Relaxed point defects in Mg3Nb2O8 (C2/c)

Each is one defect in a periodic cell, named by the atoms that it adds and removes. Nearby atoms may have rearranged, and its site needn't be the most stable one. Unless it was free, the lattice is the bulk crystal's, which may come from another functional.

Mg in place of one O atom (Mg25Nb16O63, charge -3, atomic moments summing to 0.9 μB), loosely relaxed in r2SCAN:
104
Lattice="-9.7646 -2.9644 4.4374 -9.1045 2.9644 -5.7916 0.6601 -5.9287 -10.2291" pbc="T T T"
O -12.216 -3.827 -13.177
O -7.573 -3.78 -12.967
Mg -13.783 -5.131 -12.56
Nb -10.889 -4.984 -12.319
Mg -8.714 -2.408 -12.053
Nb -6.519 -4.986 -12.048
Mg -3.616 -5.114 -11.821
O -9.868 -3.803 -11.353
O -5.126 -3.841 -11.266
O -17.146 -5.183 -10.971
O -12.329 -5.327 -10.937
O -12.322 -2.062 -10.689
O -7.486 -5.285 -10.378
O -7.636 -2.453 -10.416
Nb -15.98 -3.938 -10.184
Nb -10.975 -0.814 -9.974
O -3.032 -5.092 -9.936
Mg -13.134 -3.725 -9.94
Nb -6.723 -0.974 -9.767
Mg -8.873 -3.829 -9.55
O -14.622 -5.113 -9.328
Mg -4.678 -3.806 -9.335
Nb -1.732 -3.924 -9.099
O -14.674 -2.366 -9.1
O -9.91 -2.124 -8.982
O -10.196 -5.289 -8.877
O -5.306 -2.083 -8.731
O -12.472 -6.581 -8.37
O -5.405 -5.351 -8.363
O -12.418 -0.582 -8.339
O -0.499 -5.007 -8.16
O -12.507 -3.826 -8.056
O -7.645 -0.626 -7.861
O -7.658 -6.635 -7.784
O -7.902 -3.753 -7.782
O -3.136 -3.613 -7.705
Mg -14.032 -5.131 -7.473
Mg -13.242 -2.111 -7.391
Nb -11.141 -4.909 -7.199
Mg -9.005 -2.016 -7.202
Mg -9.011 -7.998 -6.974
Nb -6.891 -4.965 -6.814
Mg -4.719 -2.124 -6.841
Mg -3.999 -5.142 -6.716
O -14.798 -3.581 -6.487
O -10.396 -6.596 -6.312
O -10.195 -3.599 -6.34
O -10.347 -0.656 -6.306
O -5.486 -3.805 -6.109
O -0.594 -3.676 -5.868
O -5.409 -6.48 -5.845
O -12.64 -5.327 -5.846
O -5.573 -0.64 -5.754
O -12.637 0.61 -5.784
O -17.122 -2.061 -5.732
O -12.675 -2.139 -5.447
O -8.068 -2.247 -5.319
O -7.807 0.67 -5.275
O -7.964 -5.176 -5.214
O -3.368 -2.341 -5.056
Mg -14.253 -0.852 -4.916
Mg -13.534 -3.817 -4.77
Nb -11.323 -1.001 -4.652
Mg -9.253 -3.747 -4.554
Mg -9.143 2.09 -4.553
Nb -7.041 -1.018 -4.428
Mg -4.758 -3.759 -4.216
Mg -4.185 -0.805 -4.111
O -10.682 -5.18 -3.866
O -15.068 -2.321 -3.864
O -10.526 0.696 -3.759
O -10.285 -2.211 -3.715
O -5.687 -2.133 -3.537
O -17.614 -0.638 -3.312
O -12.783 -0.619 -3.239
O -5.699 0.589 -3.216
Mg -9.211 -6.079 -3.079
O -1.068 -2.204 -3.074
O -12.961 -3.838 -2.874
O -8.425 -4.137 -2.671
O -7.984 -0.737 -2.699
Nb -16.611 -2.01 -2.592
Mg -13.688 -2.152 -2.259
O -3.499 -0.853 -2.238
Nb -11.54 -4.907 -1.869
Mg -9.343 -2.171 -1.918
Nb -7.04 -5.137 -1.741
Mg -4.998 -2.18 -1.667
O -15.202 -0.879 -1.672
Nb -2.09 -1.972 -1.444
O -10.712 -0.724 -1.192
O -5.655 -3.858 -1
O -10.552 -3.588 -1.049
O -5.873 -0.645 -0.662
O -1.097 -0.717 -0.491
O -13.081 -2.135 -0.342
O -8.352 -2.211 -0.154
Mg -14.604 -0.838 0.2
Nb -11.671 -1.06 0.491
Mg -9.447 -3.803 0.671
Nb -7.327 -1.007 0.784
Mg -4.433 -0.848 0.97
O -10.648 -2.243 1.441
O -5.93 -2.139 1.563

Mg in place of one Nb atom (Mg25Nb15O64, charge -2, atomic moments summing to 0.8 μB), loosely relaxed in r2SCAN:
104
Lattice="-9.7646 -2.9644 4.4374 -9.1045 2.9644 -5.7916 0.6601 -5.9287 -10.2291" pbc="T T T"
O -12.21 -3.811 -13.18
O -7.553 -3.7 -12.94
Mg -13.816 -5.056 -12.552
Nb -10.863 -4.891 -12.29
Mg -8.632 -2.04 -12.205
Nb -6.501 -4.91 -12.063
Mg -3.593 -5.105 -11.809
O -9.823 -3.654 -11.414
O -5.115 -3.819 -11.22
O -17.242 -5.248 -11.065
O -12.313 -5.286 -10.947
O -12.418 -2.123 -10.593
O -7.487 -5.262 -10.402
O -7.693 -2.269 -10.386
Mg -16.075 -3.903 -10.125
Mg -13.37 -3.782 -9.951
O -2.962 -5.082 -9.924
Nb -11.034 -1.054 -9.749
Mg -8.819 -3.875 -9.608
Nb -6.68 -0.996 -9.533
O -14.719 -5.097 -9.352
Mg -4.528 -3.806 -9.319
Nb -1.588 -3.976 -9.085
O -10.214 -5.264 -8.88
O -9.996 -2.278 -8.855
O -5.285 -2.106 -8.671
O -12.455 -6.569 -8.362
O -5.366 -5.34 -8.377
O -17.122 -3.586 -8.392
O -12.478 -0.628 -8.373
O -0.502 -5.2 -8.226
O -12.585 -3.799 -8.046
O -7.67 -6.628 -7.842
O -7.861 -3.728 -7.815
O -7.639 -0.684 -7.822
O -3.054 -3.61 -7.7
Mg -14.179 -5.084 -7.515
Mg -13.411 -2.128 -7.365
Nb -11.223 -4.89 -7.215
Mg -9.037 -7.981 -7.076
Mg -8.994 -2.112 -7.081
Nb -6.869 -4.986 -6.832
Mg -4.69 -2.129 -6.785
Mg -4.002 -5.145 -6.701
O -14.945 -3.589 -6.419
O -10.39 -6.592 -6.323
O -10.202 -3.662 -6.301
O -10.376 -0.681 -6.316
O -5.461 -3.786 -6.122
O -5.506 -6.47 -5.86
O -17.216 -2.27 -5.9
O -12.65 -5.315 -5.818
O -5.543 -0.617 -5.759
O -12.655 0.622 -5.821
O -0.958 -3.641 -5.634
O -12.74 -2.122 -5.472
O -7.883 -5.228 -5.275
O -8.046 -2.249 -5.283
O -7.815 0.667 -5.269
O -3.233 -2.337 -5.137
Mg -14.292 -0.843 -4.908
Mg -13.524 -3.808 -4.818
Nb -11.355 -1.019 -4.63
Mg -9.189 -3.882 -4.515
Mg -9.18 2.045 -4.512
Nb -7.015 -1.031 -4.386
Mg -4.843 -3.797 -4.237
Mg -4.109 -0.815 -4.134
O -15.128 -2.348 -3.864
O -10.575 -5.248 -3.755
O -10.543 0.658 -3.753
O -10.343 -2.264 -3.738
O -5.619 -2.119 -3.558
O -17.639 -0.707 -3.379
O -12.821 -0.627 -3.266
O -5.674 -5.259 -3.184
O -5.697 0.606 -3.214
O -1.109 -2.309 -3.089
O -12.915 -3.817 -2.911
O -8.209 -3.633 -2.741
O -7.981 -0.674 -2.718
Nb -16.61 -1.963 -2.515
Mg -13.697 -2.124 -2.258
O -3.481 -0.864 -2.249
Nb -11.526 -4.922 -2.065
Mg -9.335 -2.074 -1.952
Nb -7.213 -4.967 -1.921
Mg -5.024 -2.164 -1.652
O -15.238 -0.84 -1.685
Nb -2.09 -1.965 -1.412
O -10.5 -3.68 -1.179
O -10.708 -0.676 -1.203
O -5.793 -3.824 -0.977
O -5.86 -0.623 -0.67
O -1.087 -0.72 -0.522
O -13.092 -2.097 -0.365
O -8.368 -2.236 -0.153
Mg -14.646 -0.79 0.225
Nb -11.685 -1.016 0.479
Mg -9.49 -3.867 0.6
Nb -7.329 -1 0.74
Mg -4.442 -0.818 0.975
O -10.675 -2.277 1.358
O -5.948 -2.127 1.56

Nb in place of one O atom (Mg24Nb17O63, charge +1), loosely relaxed in r2SCAN:
104
Lattice="-9.7646 -2.9644 4.4374 -9.1045 2.9644 -5.7916 0.6601 -5.9287 -10.2291" pbc="T T T"
O -12.107 -3.796 -13.153
O -7.504 -3.614 -13.016
Nb -10.638 -4.861 -12.319
Mg -8.653 -1.997 -12.196
Nb -6.515 -4.849 -12.117
Mg -3.574 -5.079 -11.797
O -9.724 -3.598 -11.396
O -5.125 -3.807 -11.233
O -17.294 -5.19 -11.138
O -12.153 -5.253 -10.941
O -12.422 -2.139 -10.595
O -7.493 -5.235 -10.418
O -7.676 -2.276 -10.402
Nb -15.977 -3.862 -10.207
O -2.988 -5.057 -9.902
Mg -12.995 -3.843 -9.845
Nb -11.028 -1.011 -9.753
Mg -8.838 -3.839 -9.59
Nb -6.704 -1.01 -9.514
O -14.619 -5.013 -9.378
Mg -4.526 -3.777 -9.328
Nb -1.605 -3.967 -9.029
O -10.231 -5.245 -8.851
O -10.027 -2.26 -8.863
O -5.307 -2.099 -8.645
O -17.162 -3.584 -8.462
O -12.504 -6.525 -8.399
O -5.332 -5.335 -8.309
O -0.608 -5.232 -8.151
O -12.563 -3.774 -7.964
O -7.708 -6.583 -7.907
O -7.718 -0.658 -7.876
O -7.909 -3.7 -7.836
O -3.061 -3.55 -7.698
Mg -14.105 -5.07 -7.44
Mg -13.43 -2.127 -7.345
Nb -11.181 -4.881 -7.152
Mg -9.451 -8.093 -7.084
Mg -9.026 -2.074 -7.08
Nb -6.811 -4.893 -6.919
Mg -4.668 -2.134 -6.765
Nb -6.763 -8.065 -6.737
Mg -3.832 -5.078 -6.718
O -14.984 -3.574 -6.429
O -10.431 -6.583 -6.301
O -10.17 -3.65 -6.26
O -10.419 -0.702 -6.311
O -5.394 -3.851 -6.11
O -17.271 -2.274 -5.922
O -12.672 -5.3 -5.814
O -5.543 -0.582 -5.778
O -12.739 0.587 -5.782
O -0.964 -3.618 -5.63
O -12.765 -2.124 -5.456
O -8.038 -2.223 -5.296
O -7.748 -5.144 -5.225
O -7.795 0.705 -5.231
O -3.225 -2.336 -5.145
Mg -14.304 -0.806 -4.926
Mg -13.545 -3.804 -4.807
Nb -11.367 -1.066 -4.633
Mg -9.166 -3.851 -4.496
Mg -9.203 2.092 -4.541
Nb -7.018 -1.009 -4.392
Mg -4.838 -3.811 -4.208
Mg -4.071 -0.821 -4.135
O -15.147 -2.287 -3.849
O -10.476 0.641 -3.78
O -10.55 -5.246 -3.749
O -10.343 -2.277 -3.728
O -5.618 -2.104 -3.591
O -17.809 -0.681 -3.349
O -5.728 -5.312 -3.225
O -12.795 -0.642 -3.234
O -5.706 0.63 -3.194
O -1.16 -2.302 -3.062
O -12.913 -3.813 -2.919
O -8.205 -3.621 -2.722
O -7.966 -0.647 -2.695
O -3.421 -3.595 -2.584
Nb -16.625 -1.994 -2.499
Mg -13.727 -2.171 -2.262
Mg -13.956 0.692 -2.334
O -3.514 -0.861 -2.229
Nb -11.515 -4.882 -2.074
Mg -9.336 -2.073 -1.963
Nb -7.255 -4.943 -1.862
Mg -5.054 -2.158 -1.69
O -15.193 -0.726 -1.639
Nb -2.171 -2.018 -1.393
O -10.509 -3.642 -1.176
O -10.629 -0.634 -1.201
O -5.822 -3.82 -1.005
O -5.847 -0.654 -0.624
O -13.106 -2.065 -0.383
O -1.219 -0.757 -0.449
O -8.358 -2.269 -0.165
Mg -14.625 -0.831 0.265
Nb -11.704 -0.963 0.439
Mg -9.548 -3.879 0.612
Nb -7.359 -0.955 0.598
Mg -4.422 -0.8 1.009
O -10.757 -2.279 1.306
O -6.031 -2.107 1.729

Nb in place of one O atom (Mg24Nb17O63, charge +3), loosely relaxed in r2SCAN:
104
Lattice="-9.7646 -2.9644 4.4374 -9.1045 2.9644 -5.7916 0.6601 -5.9287 -10.2291" pbc="T T T"
O -12.206 -3.801 -13.182
O -7.594 -3.681 -12.906
Nb -10.837 -4.917 -12.34
Nb -6.558 -4.939 -12.056
Mg -8.787 -2.193 -12.046
Mg -3.652 -5.122 -11.837
O -5.158 -3.823 -11.267
O -9.928 -3.677 -11.328
O -12.307 -5.376 -10.989
O -17.139 -4.927 -10.852
O -12.4 -2.121 -10.556
O -7.519 -5.294 -10.39
O -7.742 -2.3 -10.354
Nb -15.577 -3.884 -10.186
O -3.045 -5.13 -9.963
Mg -12.575 -3.908 -9.788
Nb -11.02 -0.966 -9.721
Mg -8.874 -3.9 -9.599
Mg -4.686 -3.828 -9.383
Nb -6.748 -1.062 -9.441
O -14.493 -5.117 -9.308
O -14.821 -2.4 -9.051
Nb -1.887 -3.968 -9.007
O -10.05 -2.256 -8.855
O -10.289 -5.206 -8.842
O -5.299 -2.106 -8.682
O -5.419 -5.328 -8.391
O -12.432 -6.57 -8.315
O -0.562 -5.067 -8.069
O -7.674 -6.588 -7.86
O -12.554 -3.814 -7.867
O -7.856 -3.586 -7.884
O -7.689 -0.641 -7.799
O -3.192 -3.587 -7.634
Mg -14.064 -5.126 -7.391
Mg -13.273 -2.083 -7.36
Nb -11.139 -4.949 -7.109
Nb -6.85 -4.872 -7.05
Mg -9.039 -2.014 -7.098
Mg -8.97 -7.968 -7.032
Mg -4.699 -2.145 -6.769
Mg -3.971 -5.161 -6.641
O -15.116 -3.629 -6.524
O -10.173 -3.623 -6.299
O -10.407 -0.644 -6.314
O -10.263 -6.533 -6.095
O -5.48 -3.831 -6.109
O -5.454 -6.518 -5.979
O -17.32 -2.348 -5.92
O -12.694 -5.368 -5.766
O -5.525 -0.593 -5.769
O -12.655 0.607 -5.817
O -0.958 -3.579 -5.634
O -12.766 -2.127 -5.452
O -7.857 -5.209 -5.408
O -8.026 -2.178 -5.314
O -7.793 0.748 -5.257
O -3.226 -2.318 -5.107
Mg -14.312 -0.857 -4.923
Mg -13.53 -3.798 -4.764
Mg -9.222 -3.535 -4.567
Nb -11.384 -0.984 -4.647
Mg -9.163 2.108 -4.473
Nb -6.985 -0.96 -4.405
Nb -9.052 -6.319 -4.168
Mg -4.831 -3.797 -4.222
Mg -4.111 -0.835 -4.104
O -15.16 -2.358 -3.902
O -10.72 -5.128 -3.79
O -10.53 0.688 -3.769
O -10.325 -2.171 -3.679
O -5.657 -2.132 -3.565
O -17.604 -0.642 -3.37
O -12.829 -0.602 -3.261
O -5.716 0.599 -3.214
O -8.44 -4.52 -2.984
O -1.107 -2.26 -3.04
O -12.929 -3.812 -2.883
O -7.991 -0.697 -2.722
O -3.406 -3.552 -2.604
Nb -16.602 -1.916 -2.512
Mg -14.346 0.773 -2.392
Mg -13.694 -2.13 -2.242
O -3.473 -0.85 -2.227
Nb -11.545 -4.819 -1.962
Mg -9.43 -1.912 -1.881
Nb -7.153 -5.087 -1.723
Mg -5.005 -2.146 -1.681
O -15.215 -0.828 -1.667
Nb -2.065 -1.878 -1.36
O -5.787 -3.859 -1.069
O -10.5 -3.57 -1.142
O -10.694 -0.613 -1.135
O -5.903 -0.646 -0.665
O -1.036 -0.639 -0.454
O -13.053 -2.139 -0.338
O -8.313 -2.337 -0.25
Mg -14.584 -0.896 0.203
Nb -11.682 -1.054 0.511
Mg -9.502 -3.84 0.642
Nb -7.354 -1.071 0.704
Mg -4.46 -0.864 0.966
O -10.624 -2.237 1.419
O -5.959 -2.141 1.544

Nb in place of one O atom (Mg24Nb17O63, charge +5), loosely relaxed in r2SCAN:
104
Lattice="-9.7646 -2.9644 4.4374 -9.1045 2.9644 -5.7916 0.6601 -5.9287 -10.2291" pbc="T T T"
O -12.271 -3.844 -13.187
O -7.808 -3.703 -12.951
Mg -13.786 -5.123 -12.622
Nb -10.949 -5.062 -12.412
Mg -9.267 -2.177 -12.244
Nb -6.514 -5.087 -12.088
Nb -6.52 -2.404 -12.045
Mg -3.614 -5.1 -11.859
O -10.088 -3.749 -11.332
O -5.115 -3.693 -11.262
O -12.366 -5.359 -10.956
O -12.378 -2.076 -10.587
O -7.712 -2.189 -10.491
O -7.482 -5.27 -10.386
O -3.042 -5.059 -9.969
Mg -11.692 -3.772 -9.869
Mg -8.804 -3.905 -9.698
Nb -11.022 -0.883 -9.732
Mg -4.56 -3.831 -9.338
Nb -6.682 -0.892 -9.285
O -14.996 -5.16 -9.217
Nb -1.656 -3.975 -9.115
O -10.293 -5.188 -8.979
O -10.092 -2.311 -8.969
O -5.313 -2.107 -8.708
O -17.085 -3.657 -8.581
O -12.518 -6.534 -8.421
O -5.434 -5.319 -8.358
O -0.615 -5.282 -8.334
O -12.422 -3.777 -8.037
O -7.86 -3.602 -7.945
O -7.724 -6.597 -7.849
O -7.776 -0.656 -7.778
O -3.1 -3.612 -7.745
Mg -13.683 -5.147 -7.535
Mg -13.282 -2.114 -7.445
Mg -9.144 -7.978 -7.224
Nb -11.016 -4.939 -7.16
Nb -6.881 -4.886 -7.079
Mg -9.091 -2.08 -7.101
Mg -4.717 -2.151 -6.767
Mg -3.923 -5.131 -6.67
O -15.137 -3.764 -6.646
O -10.445 -0.706 -6.351
O -10.321 -6.614 -6.335
O -10.095 -3.651 -6.29
O -5.5 -3.873 -6.125
O -5.601 -6.628 -5.887
O -12.553 -5.305 -5.863
O -17.348 -2.302 -5.883
O -5.625 -0.585 -5.841
O -12.705 0.598 -5.842
O -1.001 -3.574 -5.658
O -12.841 -2.175 -5.515
O -7.847 -5.326 -5.312
O -8.043 -2.324 -5.34
O -3.274 -2.328 -5.158
O -7.888 0.736 -5.239
Mg -14.289 -0.831 -4.919
Mg -13.44 -3.886 -4.83
Nb -11.396 -1.138 -4.708
Mg -9.191 -3.899 -4.503
Mg -9.387 1.875 -4.472
Nb -7.067 -1.076 -4.445
Nb -6.58 -6.42 -4.314
Mg -4.73 -3.688 -4.288
Mg -4.143 -0.808 -4.138
O -15.298 -2.377 -3.997
O -10.591 -5.283 -3.779
O -10.406 -2.358 -3.778
O -10.63 0.534 -3.808
O -5.656 -2.1 -3.589
O -5.706 -5.163 -3.255
O -12.885 -0.668 -3.285
O -17.668 -0.629 -3.334
O -5.72 0.65 -3.218
O -1.108 -2.258 -3.037
O -12.987 -3.825 -2.939
O -8.098 -0.72 -2.846
O -8.23 -3.72 -2.729
O -3.416 -3.517 -2.607
Nb -16.698 -1.89 -2.421
Mg -13.757 -2.167 -2.264
O -3.486 -0.842 -2.252
Nb -11.555 -4.868 -2.118
Mg -9.398 -2.087 -1.999
Nb -7.291 -4.878 -1.694
Mg -5.038 -2.153 -1.697
O -15.274 -0.825 -1.695
Nb -2.133 -1.906 -1.363
O -10.549 -3.655 -1.199
O -10.737 -0.715 -1.237
O -5.811 -3.875 -1.022
O -5.933 -0.637 -0.701
O -1.044 -0.676 -0.5
O -13.132 -2.121 -0.396
O -8.379 -2.319 -0.212
Mg -14.614 -0.762 0.187
Nb -11.744 -1.063 0.403
Mg -9.583 -3.833 0.607
Nb -7.395 -1.07 0.7
Mg -4.456 -0.833 0.939
O -10.733 -2.284 1.312
O -5.985 -2.122 1.518

Nb in place of one O atom (Mg24Nb17O63, charge +7), loosely relaxed in r2SCAN:
104
Lattice="-9.7646 -2.9644 4.4374 -9.1045 2.9644 -5.7916 0.6601 -5.9287 -10.2291" pbc="T T T"
O -12.251 -3.834 -13.199
O -7.59 -3.744 -12.867
Mg -13.764 -5.129 -12.626
Nb -10.952 -5.072 -12.425
Nb -6.59 -2.3 -12.081
Mg -9.423 -2.143 -12.142
Mg -3.483 -5.066 -11.883
O -10.064 -3.786 -11.331
O -5.28 -3.61 -11.338
O -12.363 -5.358 -10.966
O -12.361 -2.064 -10.6
O -7.771 -2.15 -10.541
O -7.477 -5.308 -10.412
O -3.076 -5.053 -9.971
Mg -11.686 -3.767 -9.871
Mg -8.805 -3.934 -9.712
Nb -11.04 -0.864 -9.7
Mg -4.587 -3.811 -9.391
O -15.021 -5.146 -9.259
Nb -6.714 -0.877 -9.258
Nb -1.658 -4.004 -9.078
O -10.287 -5.203 -8.968
O -10.105 -2.309 -8.983
O -5.332 -2.089 -8.728
O -17.064 -3.653 -8.563
O -12.524 -6.502 -8.44
O -5.496 -5.296 -8.387
O -0.576 -5.29 -8.262
O -12.421 -3.77 -8.037
O -7.858 -3.559 -7.983
O -7.768 -6.583 -7.801
O -7.804 -0.639 -7.762
O -3.118 -3.619 -7.739
Mg -13.701 -5.13 -7.574
Mg -13.259 -2.109 -7.438
Mg -9.182 -7.976 -7.186
Nb -11.042 -4.96 -7.16
Nb -6.897 -4.824 -7.08
Mg -9.13 -2.097 -7.124
Mg -4.672 -2.179 -6.806
Mg -3.943 -5.144 -6.67
O -15.166 -3.801 -6.684
O -10.446 -0.714 -6.351
O -10.366 -6.636 -6.305
O -10.098 -3.683 -6.295
O -5.515 -3.852 -6.123
O -5.534 -6.576 -5.921
O -12.605 -5.343 -5.881
O -17.338 -2.29 -5.891
O -5.628 -0.621 -5.881
O -12.694 0.599 -5.835
O -0.999 -3.502 -5.605
O -12.848 -2.177 -5.505
O -8.024 -2.378 -5.387
O -7.842 -5.352 -5.31
O -3.286 -2.321 -5.161
O -7.858 0.709 -5.217
Mg -14.289 -0.828 -4.917
Mg -13.417 -3.902 -4.836
Nb -11.394 -1.144 -4.705
Nb -7.013 -1.123 -4.571
Mg -9.208 -3.932 -4.503
Nb -6.519 -6.405 -4.368
Mg -9.344 1.871 -4.429
Mg -4.725 -3.683 -4.293
Mg -4.084 -0.818 -4.117
O -15.342 -2.362 -4.001
O -10.607 -5.304 -3.771
O -10.4 -2.371 -3.788
O -10.587 0.516 -3.794
O -5.667 -2.084 -3.586
O -5.699 -5.158 -3.255
O -12.884 -0.656 -3.287
O -17.668 -0.582 -3.328
O -5.687 0.647 -3.188
O -1.099 -2.247 -3.004
O -12.99 -3.818 -2.945
O -8.089 -0.767 -2.839
O -8.235 -3.707 -2.73
O -3.438 -3.5 -2.603
Nb -16.712 -1.855 -2.433
Mg -13.738 -2.159 -2.26
O -3.462 -0.847 -2.232
Nb -11.558 -4.845 -2.107
Mg -9.434 -2.127 -1.988
Nb -7.125 0.532 -1.87
Nb -7.277 -4.842 -1.693
Mg -4.962 -2.184 -1.704
O -15.272 -0.83 -1.701
Nb -2.094 -1.897 -1.326
O -10.566 -3.631 -1.176
O -10.728 -0.724 -1.244
O -5.803 -3.86 -1.018
O -5.953 -0.63 -0.752
O -13.139 -2.117 -0.388
O -1.021 -0.67 -0.445
O -8.382 -2.297 -0.191
Mg -14.6 -0.75 0.181
Nb -11.728 -1.059 0.388
Mg -9.596 -3.827 0.617
Nb -7.455 -1.073 0.808
Mg -4.431 -0.839 0.94
O -10.752 -2.279 1.336
O -5.976 -2.096 1.504

Nb in place of one O atom (Mg24Nb17O63, charge -1), loosely relaxed in r2SCAN:
104
Lattice="-9.7646 -2.9644 4.4374 -9.1045 2.9644 -5.7916 0.6601 -5.9287 -10.2291" pbc="T T T"
O -12.094 -3.8 -13.167
O -7.522 -3.679 -12.954
Nb -10.63 -4.85 -12.309
Mg -8.624 -2.017 -12.192
Nb -6.531 -4.917 -12.019
Mg -3.623 -5.108 -11.787
O -9.743 -3.575 -11.372
O -17.242 -5.235 -11.172
O -5.124 -3.794 -11.234
O -12.146 -5.235 -10.938
O -12.416 -2.132 -10.611
O -7.502 -5.195 -10.376
O -7.693 -2.242 -10.376
Nb -15.979 -3.9 -10.325
O -2.996 -5.062 -9.891
Mg -13.081 -3.824 -9.874
Nb -11.026 -1.021 -9.756
Mg -8.832 -3.847 -9.571
Nb -6.715 -0.976 -9.493
O -14.656 -5.043 -9.389
Mg -4.561 -3.796 -9.326
Nb -1.617 -3.98 -9.019
O -14.787 -2.355 -9.025
O -10.266 -5.225 -8.849
O -10.033 -2.26 -8.847
O -5.313 -2.1 -8.651
O -17.139 -3.609 -8.469
O -12.517 -6.542 -8.392
O -12.496 -0.637 -8.386
O -5.38 -5.354 -8.288
O -0.589 -5.228 -8.15
O -12.581 -3.787 -7.987
O -7.966 -6.471 -7.855
O -7.721 -0.62 -7.87
O -7.93 -3.647 -7.811
O -3.078 -3.574 -7.687
Mg -14.137 -5.071 -7.461
Mg -13.411 -2.124 -7.36
Mg -9.368 -8.011 -7.082
Nb -11.202 -4.879 -7.149
Mg -9.013 -2.055 -7.074
Nb -6.707 -7.989 -6.968
Nb -6.885 -4.921 -6.907
Mg -4.689 -2.145 -6.768
Mg -3.903 -5.113 -6.721
O -14.97 -3.568 -6.427
O -10.461 -6.578 -6.285
O -10.19 -3.645 -6.25
O -10.388 -0.687 -6.314
O -5.427 -3.847 -6.115
O -17.251 -2.271 -5.946
O -12.685 -5.295 -5.808
O -5.53 -0.579 -5.774
O -12.679 0.58 -5.795
O -0.957 -3.616 -5.638
O -12.734 -2.131 -5.463
O -8.044 -2.206 -5.282
O -7.769 -5.131 -5.181
O -7.794 0.708 -5.229
O -3.234 -2.328 -5.141
Mg -14.284 -0.85 -4.958
Mg -13.561 -3.801 -4.814
Nb -11.34 -1.052 -4.631
Mg -9.174 -3.837 -4.483
Mg -9.153 2.118 -4.538
Nb -7.011 -0.991 -4.382
Mg -4.843 -3.808 -4.226
Mg -4.092 -0.81 -4.125
O -15.133 -2.299 -3.854
O -10.459 0.655 -3.779
O -10.567 -5.246 -3.746
O -10.323 -2.266 -3.716
O -5.618 -2.115 -3.587
O -17.765 -0.652 -3.417
O -12.737 -0.674 -3.213
O -5.698 0.593 -3.19
O -1.143 -2.301 -3.082
O -12.919 -3.826 -2.927
O -8.202 -3.638 -2.716
O -7.971 -0.674 -2.697
Nb -16.607 -1.922 -2.476
Mg -13.731 -2.184 -2.26
Mg -13.926 0.652 -2.348
O -3.503 -0.868 -2.231
Nb -11.525 -4.891 -2.065
Nb -7.226 -4.983 -1.909
Mg -9.306 -2.075 -1.928
Mg -5.089 -2.125 -1.667
O -15.159 -0.734 -1.647
Nb -2.139 -1.993 -1.402
O -10.522 -3.642 -1.182
O -10.624 -0.625 -1.188
O -5.795 -3.829 -1.027
O -5.824 -0.601 -0.623
O -1.174 -0.73 -0.478
O -13.1 -2.068 -0.385
O -8.379 -2.277 -0.141
Mg -14.66 -0.856 0.27
Nb -11.711 -0.961 0.453
Mg -9.524 -3.861 0.589
Nb -7.375 -1.022 0.759
Mg -4.435 -0.829 0.974
O -10.784 -2.28 1.326
O -5.863 -2.178 1.677

Nb in place of one O atom (Mg24Nb17O63, charge -3), loosely relaxed in r2SCAN:
104
Lattice="-9.7646 -2.9644 4.4374 -9.1045 2.9644 -5.7916 0.6601 -5.9287 -10.2291" pbc="T T T"
O -12.258 -3.81 -13.123
O -7.529 -3.788 -12.934
Mg -13.81 -5.1 -12.549
Nb -10.897 -4.949 -12.295
Nb -6.469 -4.998 -12.032
Mg -8.665 -2.395 -12.043
Mg -3.506 -5.086 -11.716
O -9.859 -3.774 -11.326
O -5.112 -3.849 -11.228
O -17.093 -5.265 -11.09
O -12.366 -5.315 -10.93
O -12.356 -2.12 -10.637
O -7.489 -5.294 -10.367
O -7.657 -2.41 -10.331
Nb -16.097 -3.997 -10.101
Mg -13.227 -3.766 -9.913
Nb -10.96 -0.966 -9.882
O -2.984 -5.085 -9.832
Nb -6.702 -1.001 -9.604
Mg -8.846 -3.914 -9.547
O -14.703 -5.133 -9.295
Mg -4.541 -3.822 -9.308
O -14.705 -2.407 -9.066
Nb -1.612 -3.763 -8.961
O -10.228 -5.281 -8.888
O -9.964 -2.202 -8.933
O -5.306 -2.102 -8.68
O -12.483 -6.582 -8.386
O -12.414 -0.631 -8.379
O -5.443 -5.305 -8.298
O -0.419 -5.076 -8.09
O -12.569 -3.829 -8.044
O -7.674 -6.626 -7.791
O -7.886 -3.735 -7.775
O -7.633 -0.66 -7.836
O -3.167 -3.53 -7.62
Mg -14.076 -5.118 -7.44
Mg -13.321 -2.116 -7.375
Nb -11.162 -4.931 -7.178
Mg -9.005 -2.01 -7.16
Mg -9.038 -7.991 -7.01
Nb -6.899 -4.958 -6.808
Mg -4.684 -2.139 -6.791
Mg -4.01 -5.117 -6.696
O -10.381 -6.551 -6.355
O -14.925 -3.592 -6.448
O -10.193 -3.54 -6.448
O -10.364 -0.639 -6.33
O -5.509 -3.803 -6.054
O -12.705 -5.326 -5.864
O -5.531 -6.497 -5.816
O -17.167 -2.241 -5.828
O -12.634 0.625 -5.812
O -0.695 -3.696 -5.678
O -5.542 -0.632 -5.739
O -12.73 -2.112 -5.452
O -8.02 -2.211 -5.357
O -7.825 0.674 -5.258
O -8.026 -5.247 -5.198
O -3.224 -2.384 -5.062
Mg -14.347 -0.862 -4.947
Mg -13.511 -3.814 -4.792
Mg -9.263 -3.59 -4.659
Nb -11.389 -0.932 -4.669
Mg -9.181 2.155 -4.513
Nb -7.004 -1.009 -4.4
Mg -4.751 -3.776 -4.193
O -10.797 -4.752 -4.11
Mg -4.095 -0.84 -4.133
O -15.138 -2.32 -3.856
O -10.285 -2.083 -3.762
O -10.573 0.752 -3.752
O -5.635 -2.135 -3.547
O -17.637 -0.691 -3.406
Nb -9.244 -5.989 -3.194
O -12.827 -0.589 -3.243
O -5.696 0.577 -3.212
O -1.078 -2.269 -3.107
O -12.997 -3.787 -2.904
O -8.361 -3.869 -2.795
O -7.957 -0.75 -2.691
Nb -16.633 -1.952 -2.53
Mg -13.706 -2.127 -2.258
Nb -11.547 -4.958 -2.164
O -3.492 -0.854 -2.235
Nb -7.15 -5.111 -1.929
Mg -9.358 -2.173 -1.946
O -15.224 -0.863 -1.659
Mg -5.025 -2.151 -1.648
Nb -2.071 -1.957 -1.452
O -10.535 -3.685 -1.173
O -10.726 -0.709 -1.205
O -5.722 -3.83 -1.033
O -5.872 -0.631 -0.634
O -1.076 -0.719 -0.52
O -13.086 -2.121 -0.356
O -8.354 -2.238 -0.154
Mg -14.603 -0.845 0.235
Nb -11.675 -1.054 0.486
Mg -9.479 -3.867 0.559
Nb -7.346 -1.013 0.781
Mg -4.387 -0.829 0.991
O -10.659 -2.277 1.397
O -5.932 -2.121 1.569
